Relaxed crystal structures

Cs4AsH (C2/c), relaxed in HSE06:
{"group": "C2/c", "cell": {"a": 10.541, "b": 15.662, "c": 7.868, "beta": 120.24}, "sites": [["Cs", "8f", 0.1135, 0.1703, 0.0666], ["Cs", "8f", 0.2009, 0.4457, 0.2558], ["As", "4e", 0, 0.6389, 0.25], ["H", "4e", 0, 0.9958, 0.25]]}

Cs4AsH (Pmmm), relaxed in HSE06:
{"group": "Pmmm", "cell": {"a": 5.582, "b": 5.807, "c": 23.708}, "sites": [["Cs", "1a", 0, 0, 0], ["Cs", "1c", 0, 0, 0.5], ["Cs", "1f", 0.5, 0.5, 0], ["Cs", "1h", 0.5, 0.5, 0.5], ["Cs", "2r", 0, 0.5, 0.126], ["Cs", "2r", 0, 0.5, 0.2956], ["As", "2s", 0.5, 0, 0.1204], ["H", "1e", 0, 0.5, 0], ["H", "1g", 0, 0.5, 0.5]]}

HgCd2Te3 (Cc), relaxed in HSE06:
{"group": "Cc", "cell": {"a": 8.037, "b": 13.922, "c": 8.039, "beta": 109.46}, "sites": [["Hg", "4a", 0, 0.0833, 0], ["Cd", "4a", -0.0007, 0.4167, 0.0001], ["Cd", "4a", 0.0003, 0.2498, 0.5002], ["Te", "4a", 0.3751, 0.2499, 0.6256], ["Te", "4a", 0.3748, 0.4167, 0.1251], ["Te", "4a", 0.3752, 0.0835, 0.1254]]}

In4Sb3P (P-43m), relaxed in HSE06:
{"group": "P-43m", "cell": {"a": 6.385}, "sites": [["P", "1a", 0, 0, 0], ["Sb", "3c", 0, 0.5, 0.5], ["In", "4e", 0.2373, 0.2373, 0.2373]]}
